Relaxed structures from a DFT study of the coincidence interface of tetragonal MoSi2(110) with O-terminated α-quartz SiO2(0001)

They can include metastable forms and reference structures, such as a clean host or a free molecule. Learned potentials proposed many of the starting structures, and made any amorphous part.

A slab (Mo38O84Si111), relaxed in r2SCAN with the first 21 atoms held:
233
Lattice="13.5521 0 0 6.7438 11.755 0 0 0 30.8272" pbc="T T F"
Si 2.061 1.657 23.661
Si 6.896 3.337 23.661
Si 11.732 5.016 23.661
Si 16.567 6.695 23.661
Si 7.851 8.374 23.661
Si 12.686 10.054 23.661
Si 17.521 11.733 23.661
O 2.021 0.115 24.3
O 6.856 1.794 24.3
O 11.692 3.473 24.3
O 2.975 5.153 24.3
O 7.811 6.832 24.3
O 12.646 8.511 24.3
O 17.481 10.191 24.3
O 10.458 1.1 24.827
O 1.741 2.78 24.827
O 6.577 4.459 24.827
O 11.412 6.138 24.827
O 16.248 7.817 24.827
O 7.531 9.497 24.827
O 12.366 11.176 24.827
Si 3.828 0.534 5.918
Si 8.352 0.538 5.93
Si 12.859 0.536 5.938
Si 3.886 3.187 5.906
Si 12.908 3.176 5.948
Si 6.078 4.463 5.917
Si 15.099 4.453 5.934
Si 6.136 7.101 5.931
Si 15.156 7.1 5.9
Si 8.324 8.37 5.941
Si 12.84 8.365 5.937
Si 17.356 8.375 5.904
Si 8.375 11.017 5.917
Si 12.9 11.026 5.915
Si 17.409 11.024 5.94
Mo 1.588 1.86 5.989
Mo 6.124 1.869 5.993
Mo 10.633 1.861 6.022
Si 8.408 3.187 5.955
Si 10.593 4.451 5.965
Mo 3.84 5.781 5.987
Mo 8.368 5.777 6.017
Mo 12.866 5.768 6.004
Si 10.642 7.098 5.95
Mo 6.092 9.698 5.996
Mo 10.609 9.688 5.998
Mo 15.125 9.699 5.997
Si 5.007 1.218 8.137
Si 2.703 2.506 8.139
Si 16.276 5.13 8.143
Si 4.958 6.422 8.143
Si 18.535 9.052 8.148
Si 9.526 1.222 8.191
Si 14.032 1.215 8.161
Si 7.234 2.509 8.161
Si 11.742 2.508 8.188
Mo 4.981 3.817 8.181
Mo 9.497 3.825 8.227
Mo 14.007 3.814 8.199
Si 7.252 5.133 8.171
Si 11.765 5.127 8.186
Si 9.473 6.417 8.181
Si 13.984 6.42 8.154
Mo 7.227 7.736 8.204
Mo 11.746 7.73 8.202
Mo 16.251 7.738 8.168
Si 9.499 9.046 8.166
Si 14.008 9.059 8.157
Si 7.202 10.333 8.15
Si 11.727 10.333 8.158
Si 16.231 10.351 8.168
Mo 9.473 11.656 8.174
Mo 13.992 11.662 8.182
Mo 18.515 11.651 8.203
Si 3.866 0.544 10.385
Si 8.38 0.57 10.437
Mo 1.592 1.853 10.417
Mo 6.125 1.864 10.424
Mo 10.622 1.877 10.449
Si 3.859 3.175 10.418
Mo 3.845 5.769 10.381
Mo 12.879 5.763 10.447
Si 10.628 7.076 10.439
Si 15.117 7.105 10.427
Si 17.335 8.377 10.358
Mo 6.094 9.674 10.449
Mo 10.609 9.691 10.417
Mo 15.111 9.723 10.414
Si 8.354 10.999 10.423
Si 12.869 0.554 10.475
Si 8.388 3.172 10.499
Si 12.875 3.159 10.518
Si 6.099 4.464 10.452
Si 15.138 4.463 10.457
Mo 8.357 5.768 10.477
Si 6.093 7.066 10.473
Si 8.356 8.385 10.479
Si 12.902 8.408 10.507
Si 12.873 11.001 10.466
Si 17.392 11.011 10.459
Si 10.628 4.449 10.55
Si 18.403 8.886 12.485
Si 4.94 1.22 12.597
Si 2.76 2.416 12.612
Mo 4.951 3.806 12.571
Si 16.287 5.214 12.642
Mo 16.172 7.802 12.557
Mo 9.452 11.632 12.61
Si 9.625 1.234 12.725
Si 14.004 1.241 12.654
Si 7.169 2.534 12.717
Mo 14.156 3.801 12.736
Si 7.256 5.094 12.715
Si 4.845 6.37 12.713
Si 9.52 6.436 12.68
Si 13.995 6.493 12.655
Mo 11.78 7.736 12.658
Mo 7.227 7.752 12.707
Si 9.561 9.024 12.722
Si 11.727 10.304 12.706
Si 7.315 10.372 12.704
Si 16.216 10.393 12.652
Mo 13.946 11.691 12.669
Mo 18.539 11.653 12.668
Mo 9.527 3.837 12.82
Si 11.887 5.022 12.754
Mo 14.175 9.194 13.606
Mo 11.801 2.367 13.754
Si 5.767 9.712 14.349
Si 6.498 0.636 14.882
O 9.722 3.701 14.904
Si 15.439 3.87 14.854
Si 7.383 6.629 14.853
Si 8.794 11.313 14.918
Si 12.01 7.437 14.996
O 3.395 3.306 15.27
O 5.159 1.389 15.419
O 14.713 9.631 15.397
O 12.333 1.991 15.527
O 0.711 0.071 15.686
O 8.487 5.866 15.734
O 5.975 6.573 15.678
O 13.272 6.747 15.706
O 18.675 9.102 15.717
O 9.418 10.145 15.83
O 15.043 4.789 16.096
O 10.978 7.968 16.09
O 7.364 0.317 16.191
Si 9.192 4.455 16.245
Si 4.324 2.457 16.358
Si 13.208 1.023 16.527
Si 14.931 10.719 16.63
Si 5.475 7.793 16.656
Si 14.099 5.897 16.823
Si 10.339 9.267 16.839
O 16.41 11.237 17.001
O 5.413 3.355 17.124
O 8.062 3.606 17.066
O 10.436 4.922 17.161
O 12.189 0.095 17.346
O 3.275 1.671 17.288
O 11.57 10.2 17.281
O 14.187 1.932 17.424
O 6.79 8.261 17.431
O 15.115 6.912 17.515
O 4.202 7.265 17.452
O 13.04 5.124 17.711
O 14.186 10.081 17.89
O 9.395 8.666 17.963
Si 6.772 3.425 18.08
Si 17.533 11.596 18.16
Si 1.99 1.713 18.324
Si 11.552 4.963 18.353
Si 16.479 6.882 18.407
Si 12.679 10.082 18.495
Si 7.926 8.38 18.586
O 6.858 2.038 18.907
O 1.941 0.28 19.037
O 6.655 4.715 19.034
O 16.642 5.406 19.024
O 10.47 1.153 19.054
O 11.546 3.54 19.063
O 12.451 8.646 19.147
O 17.655 10.282 19.066
O 2.09 2.988 19.264
O 11.322 6.24 19.298
O 8 6.971 19.311
O 7.529 9.66 19.443
O 12.483 11.4 19.37
O 16.309 8.03 19.485
Si 11.003 2.366 20.043
Si 6.295 1.007 20.07
Si 2.486 4.324 20.102
Si 7.202 5.814 20.125
Si 11.924 7.486 20.166
Si 16.939 9.339 20.198
Si 8.188 10.95 20.17
O 5.014 1.683 20.765
O 14.714 4.914 20.791
O 5.927 6.511 20.83
O 15.683 10.104 20.835
O 12.255 1.903 20.93
O 9.79 2.981 20.897
O 7.5 0.583 21.044
O 13.204 7.041 21.017
O 10.707 8.119 20.986
O 9.481 10.481 20.988
O 6.986 11.57 20.997
O 3.646 3.927 21.122
O 8.316 5.156 21.056
O 18.122 8.836 21.148
Si 13.171 0.989 21.923
Si 4.461 2.744 21.885
Si 9.301 4.179 21.907
Si 14.128 6.005 21.872
Si 5.423 7.666 21.893
Si 10.255 9.381 21.912
Si 15.068 11.199 21.886
O 10.588 4.997 22.444
O 9.627 0.153 22.506
O 14.425 1.807 22.51
O 5.778 3.45 22.477
O 15.406 6.773 22.483
O 6.741 8.392 22.455
O 11.563 10.122 22.464
O 3.475 1.978 22.893
O 13.169 5.283 22.934
O 14.093 10.437 22.907
O 12.221 0.292 23.001
O 8.384 3.539 23.049
O 4.456 6.961 22.956
O 9.276 8.764 23.007

A slab (Mo36O84Si107), relaxed in r2SCAN with the first 21 atoms held:
227
Lattice="13.5521 0 0 6.7438 11.755 0 0 0 30.8272" pbc="T T F"
Si 2.061 1.657 23.661
Si 6.896 3.337 23.661
Si 11.732 5.016 23.661
Si 16.567 6.695 23.661
Si 7.851 8.374 23.661
Si 12.686 10.054 23.661
Si 17.521 11.733 23.661
O 2.021 0.115 24.3
O 6.856 1.794 24.3
O 11.692 3.473 24.3
O 2.975 5.153 24.3
O 7.811 6.832 24.3
O 12.646 8.511 24.3
O 17.481 10.191 24.3
O 10.458 1.1 24.827
O 1.741 2.78 24.827
O 6.577 4.459 24.827
O 11.412 6.138 24.827
O 16.248 7.817 24.827
O 7.531 9.497 24.827
O 12.366 11.176 24.827
Si 4.775 3.205 6.347
Si 7.022 7.13 6.321
Si 9.216 8.404 6.324
Si 4.726 0.57 6.381
Si 9.235 0.563 6.403
Si 13.753 0.568 6.369
Mo 2.482 1.892 6.429
Mo 7.003 1.879 6.438
Mo 11.511 1.881 6.436
Si 9.287 3.207 6.368
Si 13.803 3.211 6.359
Si 6.961 4.475 6.358
Si 11.48 4.473 6.376
Si 15.996 4.486 6.375
Mo 4.718 5.802 6.405
Mo 9.257 5.8 6.409
Mo 13.762 5.805 6.435
Si 11.53 7.132 6.368
Si 16.039 7.13 6.364
Si 13.73 8.399 6.372
Si 18.237 8.401 6.354
Mo 6.978 9.727 6.405
Mo 11.511 9.732 6.433
Mo 16.007 9.724 6.432
Si 13.778 11.048 6.394
Si 18.298 11.048 6.351
Si 9.273 11.054 6.358
Si 5.843 6.45 8.543
Si 5.888 1.244 8.634
Si 10.403 1.243 8.636
Si 1.37 1.25 8.618
Si 3.599 2.537 8.579
Si 8.121 2.531 8.605
Si 12.631 2.528 8.587
Mo 10.379 3.839 8.619
Mo 5.86 3.855 8.605
Mo 14.888 3.852 8.621
Si 3.622 5.164 8.599
Si 8.136 5.151 8.577
Si 12.648 5.158 8.609
Si 10.362 6.447 8.591
Si 14.869 6.447 8.599
Mo 8.118 7.765 8.575
Mo 12.629 7.761 8.619
Mo 17.146 7.751 8.615
Si 5.864 9.077 8.565
Si 10.383 9.082 8.575
Si 14.898 9.082 8.598
Si 8.097 10.373 8.573
Si 12.605 10.371 8.639
Si 17.122 10.369 8.588
Mo 10.357 11.686 8.612
Mo 14.875 11.683 8.642
Mo 19.395 11.678 8.604
Mo 2.477 1.909 10.826
Mo 6.969 1.878 10.832
Mo 11.521 1.875 10.83
Si 16.001 4.487 10.848
Mo 4.745 5.823 10.831
Mo 9.276 5.783 10.781
Si 6.999 7.083 10.775
Mo 6.971 9.738 10.805
Mo 11.492 9.735 10.847
Mo 16.02 9.734 10.848
Si 4.712 0.56 10.9
Si 9.245 0.623 10.917
Si 13.758 0.589 10.882
Si 4.763 3.247 10.894
Si 13.744 3.199 10.931
Si 6.994 4.486 10.856
Si 11.475 4.455 10.877
Mo 13.766 5.817 10.895
Si 11.485 7.111 10.886
Si 15.955 7.126 10.9
Si 9.249 8.398 10.852
Si 13.715 8.405 10.872
Si 18.306 8.41 10.863
Si 9.24 11.034 10.903
Si 18.274 11.043 10.877
Si 13.735 11.038 10.955
Si 9.218 3.193 11.069
Si 5.581 1.656 12.91
Si 3.517 5.242 12.892
Si 1.313 1.466 12.992
Si 12.526 5.04 13.019
Si 10.263 6.443 12.991
Mo 7.962 7.646 12.951
Mo 17.071 7.79 13.031
Si 14.81 9.128 12.978
Si 8.17 10.093 12.984
Si 10.495 1.205 13.096
Mo 14.899 3.967 13.094
Mo 12.587 7.708 13.069
Si 5.887 9.136 13.113
Si 17.141 10.408 13.068
Mo 14.914 11.653 13.106
Mo 19.497 11.681 13.082
Si 12.402 10.23 13.229
Mo 10.172 11.74 13.155
Mo 10.316 3.806 13.258
Mo 14.826 6.493 13.689
Si 10.26 8.776 13.722
Si 3.455 2.598 13.775
Si 12.538 2.551 13.757
Si 6.024 0.287 14.746
O 9.517 3.84 14.994
Si 8.61 11.485 15.037
O 14.895 5.016 15.121
Si 7.452 6.591 15.106
O 13.661 7.134 15.234
Si 16.73 8.649 15.233
O 0.253 0.111 15.278
O 3.868 2.954 15.328
O 14.351 11.715 15.295
O 12.607 2.386 15.434
O 10.261 8.711 15.363
O 5.918 6.547 15.639
O 15.592 9.536 15.917
O 5.365 0.914 16.086
O 8.333 5.818 16.187
O 18.003 8.713 16.217
Si 14.238 5.994 16.304
Si 13.181 1.202 16.396
O 9.015 10.751 16.409
Si 9.213 4.469 16.475
Si 4.598 2.268 16.61
Si 15.065 10.919 16.576
Si 10.045 9.516 16.749
Si 5.409 7.545 16.83
O 9.522 0.064 17.116
O 10.582 4.936 17.149
O 15.481 6.682 17.102
O 14.447 1.726 17.219
O 5.68 3.302 17.192
O 12.095 0.399 17.253
O 13.17 5.302 17.276
O 6.729 8.293 17.342
O 11.438 10.084 17.272
O 8.312 3.483 17.378
O 13.977 10.523 17.645
O 3.487 1.817 17.661
O 4.515 6.695 17.836
O 9.328 8.544 17.788
Si 10.768 0.13 18.186
Si 11.816 5.084 18.195
Si 6.929 3.335 18.254
Si 2.045 1.681 18.389
Si 16.525 6.726 18.379
Si 12.594 10.178 18.414
Si 7.882 8.366 18.503
O 6.929 1.92 19.016
O 11.89 3.714 19.033
O 17.562 10.48 18.974
O 1.986 0.261 19.11
O 10.597 1.404 19.132
O 11.601 6.38 19.112
O 16.313 8.131 19.125
O 12.725 8.755 19.125
O 6.74 4.601 19.218
O 16.339 5.382 19.192
O 7.902 6.957 19.225
O 1.804 2.936 19.342
O 7.557 9.653 19.384
O 12.304 11.41 19.382
Si 11.17 2.634 20.042
Si 16.93 9.362 20.02
Si 6.25 0.927 20.132
Si 12.073 7.605 20.085
Si 15.842 4.22 20.211
Si 7.197 5.843 20.174
Si 8.144 10.94 20.185
O 5.019 1.669 20.834
O 9.888 3.276 20.768
O 10.784 8.224 20.823
O 15.68 10.011 20.79
O 5.904 6.513 20.85
O 18.123 8.796 20.934
O 6.887 11.603 20.913
O 12.311 2.094 21.024
O 14.556 4.801 20.957
O 7.449 0.43 21.067
O 3.539 3.829 21.126
O 13.241 7.095 21.05
O 9.381 10.471 21.081
O 8.348 5.38 21.169
Si 13.165 1.026 21.907
Si 4.444 2.737 21.923
Si 9.303 4.303 21.909
Si 14.106 6.032 21.927
Si 5.402 7.715 21.851
Si 10.253 9.357 21.889
Si 15.082 11.086 21.88
O 9.624 0.077 22.491
O 14.468 1.771 22.482
O 5.741 3.487 22.504
O 10.591 5.08 22.48
O 15.426 6.77 22.466
O 6.707 8.44 22.458
O 11.544 10.11 22.476
O 4.424 7.051 22.929
O 9.29 8.644 22.949
O 14.118 10.335 22.918
O 12.205 0.323 22.973
O 3.502 1.959 22.959
O 8.362 3.533 22.957
O 13.172 5.367 23.033

A slab (Mo37O84Si109), relaxed in r2SCAN with the first 21 atoms held:
230
Lattice="13.5521 0 0 6.7438 11.755 0 0 0 30.8272" pbc="T T F"
Si 2.061 1.657 23.661
Si 6.896 3.337 23.661
Si 11.732 5.016 23.661
Si 16.567 6.695 23.661
Si 7.851 8.374 23.661
Si 12.686 10.054 23.661
Si 17.521 11.733 23.661
O 2.021 0.115 24.3
O 6.856 1.794 24.3
O 11.692 3.473 24.3
O 2.975 5.153 24.3
O 7.811 6.832 24.3
O 12.646 8.511 24.3
O 17.481 10.191 24.3
O 10.458 1.1 24.827
O 1.741 2.78 24.827
O 6.577 4.459 24.827
O 11.412 6.138 24.827
O 16.248 7.817 24.827
O 7.531 9.497 24.827
O 12.366 11.176 24.827
Si 4.12 0.492 6.033
Si 13.145 0.49 6.039
Si 6.419 7.049 6.046
Si 10.933 7.048 6.048
Si 15.45 7.052 6.043
Si 8.609 8.317 6.035
Si 13.13 8.315 6.041
Si 8.674 10.977 6.033
Si 17.696 10.979 6.035
Si 8.634 0.496 6.055
Mo 1.885 1.822 6.106
Mo 6.406 1.82 6.125
Mo 10.912 1.819 6.117
Si 4.172 3.135 6.064
Si 8.683 3.134 6.08
Si 13.205 3.136 6.055
Si 6.365 4.408 6.063
Si 10.884 4.409 6.076
Si 15.394 4.41 6.063
Mo 4.132 5.726 6.114
Mo 8.65 5.724 6.121
Mo 13.163 5.72 6.126
Si 17.644 8.324 6.054
Mo 6.373 9.642 6.094
Mo 10.906 9.647 6.098
Mo 15.412 9.654 6.099
Si 13.18 10.979 6.05
Si 7.488 10.285 8.24
Si 0.765 1.16 8.267
Si 5.285 1.166 8.282
Si 9.802 1.176 8.3
Si 3 2.458 8.28
Si 7.511 2.46 8.321
Si 12.027 2.465 8.275
Mo 5.26 3.778 8.318
Mo 9.779 3.784 8.316
Mo 14.295 3.766 8.316
Si 3.014 5.091 8.29
Si 7.537 5.086 8.291
Si 12.053 5.076 8.321
Si 5.245 6.382 8.269
Si 9.765 6.371 8.292
Si 14.28 6.369 8.288
Mo 7.523 7.683 8.295
Mo 12.035 7.672 8.293
Mo 16.542 7.69 8.291
Si 5.266 9.007 8.283
Si 9.78 9.003 8.251
Si 14.305 9.002 8.266
Si 12.017 10.295 8.284
Si 16.527 10.299 8.262
Mo 9.761 11.616 8.283
Mo 14.278 11.606 8.294
Mo 18.796 11.613 8.285
Mo 10.925 9.63 10.44
Si 8.659 0.507 10.546
Mo 1.865 1.81 10.516
Mo 6.416 1.833 10.521
Mo 10.888 1.819 10.499
Mo 4.143 5.754 10.518
Si 13.161 8.337 10.542
Si 17.676 8.361 10.55
Mo 6.374 9.641 10.482
Mo 15.426 9.649 10.522
Si 8.612 10.912 10.462
Si 13.138 0.499 10.591
Si 4.164 3.106 10.618
Si 8.661 3.13 10.606
Si 13.156 3.097 10.595
Si 6.377 4.428 10.591
Si 15.431 4.413 10.577
Mo 8.663 5.713 10.581
Mo 13.168 5.713 10.569
Si 10.927 7.048 10.553
Si 15.385 7.027 10.613
Si 6.408 7.055 10.571
Si 8.668 8.383 10.605
Si 13.128 10.99 10.6
Si 17.695 10.972 10.574
Si 4.14 0.464 10.657
Si 10.907 4.385 10.651
Si 0.74 1.203 12.692
Si 9.89 1.185 12.741
Si 3.188 2.095 12.718
Si 3.001 5.192 12.725
Si 9.823 6.498 12.725
Mo 12.116 7.633 12.703
Si 5.338 9.04 12.747
Si 14.243 9.025 12.728
Mo 9.458 11.336 12.7
Mo 14.271 11.602 12.739
Si 7.401 2.404 12.777
Mo 14.439 3.783 12.818
Mo 5.215 3.869 12.778
Si 12.155 4.924 12.819
Si 7.487 5.125 12.779
Si 5.219 6.421 12.814
Mo 7.568 7.721 12.773
Mo 16.524 7.744 12.773
Si 11.881 10.357 12.755
Si 16.492 10.369 12.759
Mo 18.805 11.661 12.76
Mo 9.714 3.823 13.044
Mo 14.271 6.422 13.513
Si 9.97 8.893 13.59
Si 12.389 2.365 13.757
Si 6.463 0.572 14.812
Si 15.669 3.779 14.919
Si 8.432 11.24 14.879
O 9.606 3.851 14.967
Si 7.437 6.762 14.985
Si 16.582 8.648 15.026
O 10.362 8.668 15.202
O 3.683 3.397 15.292
O 13.878 6.523 15.334
O 6.906 11.614 15.345
O 5.203 1.359 15.426
O 12.409 2.103 15.404
O 5.952 6.57 15.649
O 15.553 9.679 15.705
O 8.44 5.949 15.942
O 17.908 8.681 15.962
O 7.357 0.144 16.066
O 9.185 10.773 16.224
O 15.159 4.432 16.301
Si 13.131 1.01 16.394
Si 4.5 2.479 16.397
Si 9.216 4.572 16.386
Si 10.148 9.49 16.597
Si 14.365 5.799 16.718
Si 5.377 7.659 16.726
Si 15.063 10.802 16.781
O 14.407 1.677 17.115
O 5.626 3.36 17.11
O 10.551 5 17.158
O 6.677 8.471 17.223
O 11.562 10.012 17.153
O 8.232 3.628 17.257
O 15.463 6.818 17.316
O 16.306 11.639 17.311
O 12.127 0.294 17.401
O 3.442 1.807 17.388
O 13.121 5.419 17.628
O 9.316 8.578 17.622
O 4.541 6.867 17.824
O 14.16 10.033 17.84
Si 2.051 1.687 18.248
Si 6.885 3.405 18.173
Si 10.816 0.023 18.336
Si 11.686 5.074 18.325
Si 7.869 8.444 18.365
Si 12.635 10.039 18.403
Si 16.611 6.77 18.491
O 6.908 1.989 18.939
O 2.058 0.299 19.039
O 11.765 3.634 19.024
O 7.824 7.02 19.077
O 17.68 10.379 19.111
O 1.864 2.964 19.191
O 6.695 4.656 19.157
O 16.52 5.342 19.177
O 12.482 8.662 19.175
O 12.418 11.405 19.215
O 10.582 1.291 19.273
O 11.351 6.272 19.332
O 7.619 9.712 19.296
O 16.367 8.07 19.371
Si 6.275 0.932 20.036
Si 11.118 2.586 20.103
Si 7.192 5.904 20.089
Si 8.183 10.994 20.124
Si 15.894 4.198 20.15
Si 11.933 7.526 20.196
Si 16.961 9.353 20.174
O 5.02 1.607 20.774
O 9.84 3.259 20.801
O 5.911 6.552 20.816
O 15.683 10.048 20.836
O 6.916 11.669 20.832
O 14.604 4.826 20.863
O 7.464 0.461 21.002
O 10.688 8.178 20.961
O 12.298 2.133 21.082
O 3.526 3.739 21.111
O 8.374 5.432 21.057
O 13.193 7.057 21.068
O 18.125 8.846 21.138
O 9.383 10.508 21.066
Si 13.167 1.025 21.899
Si 4.454 2.659 21.896
Si 9.283 4.359 21.881
Si 14.112 5.998 21.901
Si 5.422 7.687 21.899
Si 10.23 9.41 21.928
Si 15.07 11.144 21.884
O 9.608 0.13 22.51
O 14.465 1.766 22.488
O 5.739 3.42 22.489
O 10.582 5.105 22.476
O 15.425 6.748 22.459
O 6.745 8.413 22.451
O 11.551 10.142 22.467
O 12.207 0.275 22.937
O 3.509 1.898 22.943
O 8.331 3.623 22.939
O 14.103 10.391 22.917
O 13.181 5.298 22.995
O 4.458 6.977 22.959
O 9.29 8.744 23.03

A slab (Mo37O84Si109), relaxed in r2SCAN with the first 21 atoms held:
230
Lattice="13.5521 0 0 6.7438 11.755 0 0 0 30.8272" pbc="T T F"
Si 2.061 1.657 23.661
Si 6.896 3.337 23.661
Si 11.732 5.016 23.661
Si 16.567 6.695 23.661
Si 7.851 8.374 23.661
Si 12.686 10.054 23.661
Si 17.521 11.733 23.661
O 2.021 0.115 24.3
O 6.856 1.794 24.3
O 11.692 3.473 24.3
O 2.975 5.153 24.3
O 7.811 6.832 24.3
O 12.646 8.511 24.3
O 17.481 10.191 24.3
O 10.458 1.1 24.827
O 1.741 2.78 24.827
O 6.577 4.459 24.827
O 11.412 6.138 24.827
O 16.248 7.817 24.827
O 7.531 9.497 24.827
O 12.366 11.176 24.827
Si 3.954 0.532 6.002
Si 8.482 0.539 6.044
Si 4.013 3.183 6.047
Si 13.046 3.18 6.05
Si 6.259 7.095 6.044
Si 10.775 7.087 6.041
Si 8.443 8.36 6.036
Si 12.97 8.356 6.025
Si 8.506 11.018 6.007
Si 13.024 11.022 6.028
Si 17.54 11.026 6.039
Si 12.99 0.534 6.056
Mo 1.719 1.863 6.105
Mo 6.248 1.869 6.099
Mo 10.758 1.862 6.117
Si 8.532 3.18 6.061
Si 6.208 4.459 6.063
Si 10.725 4.452 6.075
Si 15.234 4.451 6.058
Mo 3.973 5.774 6.108
Mo 8.488 5.767 6.12
Mo 13.006 5.762 6.13
Si 15.29 7.095 6.051
Si 17.489 8.371 6.058
Mo 6.209 9.687 6.097
Mo 10.742 9.683 6.086
Mo 15.257 9.695 6.093
Si 9.616 9.041 8.241
Si 7.331 10.331 8.243
Si 5.125 1.213 8.251
Si 9.647 1.219 8.295
Si 14.157 1.204 8.295
Si 2.839 2.501 8.253
Si 7.349 2.503 8.278
Si 11.873 2.506 8.279
Mo 5.102 3.817 8.313
Mo 9.616 3.823 8.315
Mo 14.137 3.81 8.316
Si 7.376 5.13 8.29
Si 11.892 5.116 8.32
Si 16.407 5.133 8.287
Si 5.084 6.426 8.262
Si 9.602 6.412 8.288
Si 14.12 6.413 8.287
Mo 7.361 7.724 8.299
Mo 11.875 7.717 8.289
Mo 16.382 7.735 8.294
Si 14.147 9.046 8.26
Si 18.66 9.054 8.288
Si 11.852 10.33 8.251
Si 16.369 10.344 8.264
Mo 9.598 11.648 8.256
Mo 14.115 11.653 8.273
Mo 18.635 11.657 8.295
Mo 10.757 9.674 10.437
Si 3.942 0.533 10.509
Si 8.501 0.559 10.528
Mo 1.723 1.836 10.478
Mo 6.233 1.856 10.541
Mo 10.723 1.866 10.503
Mo 3.98 5.806 10.521
Si 10.77 7.088 10.539
Si 13.01 8.37 10.55
Si 17.519 8.411 10.546
Mo 6.212 9.682 10.48
Mo 15.259 9.711 10.53
Si 8.468 10.956 10.51
Si 12.969 10.998 10.52
Si 12.998 0.547 10.617
Si 13.016 3.144 10.622
Si 3.957 3.165 10.622
Si 8.493 3.175 10.593
Si 15.268 4.437 10.596
Si 6.194 4.463 10.576
Mo 8.492 5.749 10.58
Mo 13 5.767 10.554
Si 6.241 7.097 10.576
Si 15.226 7.071 10.608
Si 8.492 8.424 10.605
Si 17.54 11.02 10.586
Si 10.75 4.424 10.654
Si 0.734 1.231 12.682
Si 4.919 1.163 12.681
Si 9.73 1.227 12.727
Si 16.403 5.269 12.719
Si 9.673 6.567 12.701
Mo 11.957 7.669 12.707
Si 18.735 9.097 12.745
Si 11.826 10.287 12.697
Mo 9.533 11.47 12.692
Mo 14.038 11.676 12.701
Si 7.249 2.474 12.806
Mo 5.033 3.844 12.781
Mo 14.266 3.891 12.842
Si 12.004 5.014 12.809
Si 7.298 5.121 12.763
Si 5.043 6.482 12.819
Mo 7.408 7.724 12.789
Mo 16.377 7.802 12.764
Si 14.111 9.084 12.765
Si 16.315 10.419 12.794
Mo 18.652 11.733 12.776
Mo 9.531 3.869 13.03
Mo 14.137 6.471 13.547
Si 9.824 9.009 13.524
Si 12.413 2.323 13.814
Si 2.172 3.744 14.828
Si 6.628 0.524 14.926
O 9.557 3.879 14.942
Si 8.517 11.337 14.899
Si 7.41 6.741 14.994
Si 16.557 8.616 15.031
O 3.75 3.247 15.094
O 10.335 8.715 15.109
O 13.874 6.529 15.38
O 6.985 11.632 15.393
O 12.408 2.072 15.459
O 5.328 1.256 15.563
O 5.948 6.499 15.689
O 15.553 9.659 15.725
O 8.475 5.996 15.945
O 17.897 8.617 15.946
O 7.576 0.245 16.177
O 15.351 4.483 16.219
O 9.284 10.828 16.225
Si 4.555 2.464 16.344
Si 13.197 1.016 16.439
Si 9.23 4.604 16.38
Si 10.189 9.494 16.547
Si 14.441 5.757 16.707
Si 5.379 7.624 16.73
Si 15.167 10.783 16.838
O 5.638 3.426 17.034
O 14.463 1.745 17.109
O 10.603 4.983 17.114
O 11.627 9.946 17.108
O 6.683 8.456 17.191
O 8.246 3.668 17.255
O 15.476 6.811 17.348
O 3.477 1.876 17.361
O 16.488 11.484 17.354
O 12.261 0.297 17.505
O 13.208 5.276 17.589
O 9.329 8.58 17.551
O 4.561 6.858 17.856
O 14.201 10.053 17.867
Si 6.873 3.462 18.136
Si 2.102 1.758 18.243
Si 11.743 5.064 18.285
Si 7.89 8.477 18.32
Si 10.933 0.018 18.409
Si 12.664 10.064 18.389
Si 16.627 6.826 18.518
O 6.871 2.057 18.924
O 2.103 0.386 19.062
O 11.769 3.663 19.054
O 6.69 4.727 19.102
O 7.845 7.088 19.102
O 12.414 11.461 19.138
O 10.582 1.331 19.243
O 1.918 3.058 19.151
O 11.439 6.324 19.224
O 12.512 8.734 19.233
O 7.657 9.792 19.19
O 16.53 5.459 19.308
O 16.404 8.199 19.285
O 17.834 10.447 19.287
Si 6.266 0.964 20.003
Si 11.124 2.598 20.11
Si 7.205 5.939 20.074
Si 8.222 11.026 20.09
Si 15.91 4.241 20.184
Si 11.964 7.538 20.179
Si 16.99 9.394 20.216
O 5.008 1.605 20.767
O 9.845 3.249 20.82
O 5.923 6.555 20.823
O 15.685 10.08 20.831
O 6.953 11.662 20.834
O 14.593 4.798 20.903
O 7.458 0.478 20.964
O 8.385 5.427 21.025
O 10.699 8.134 20.958
O 9.413 10.476 21.009
O 12.309 2.114 21.067
O 3.534 3.744 21.131
O 13.211 7.046 21.055
O 18.066 8.793 21.217
Si 13.177 1.012 21.894
Si 4.456 2.652 21.9
Si 9.284 4.365 21.879
Si 14.117 5.997 21.912
Si 5.421 7.658 21.931
Si 10.238 9.385 21.906
Si 15.06 11.174 21.874
O 15.437 6.753 22.449
O 9.597 0.149 22.516
O 14.463 1.766 22.492
O 5.745 3.409 22.487
O 10.586 5.11 22.471
O 6.736 8.411 22.461
O 11.55 10.121 22.463
O 12.204 0.262 22.921
O 3.511 1.89 22.945
O 8.327 3.641 22.939
O 14.09 10.417 22.901
O 13.184 5.317 23.014
O 4.483 6.924 22.996
O 9.279 8.743 23.005
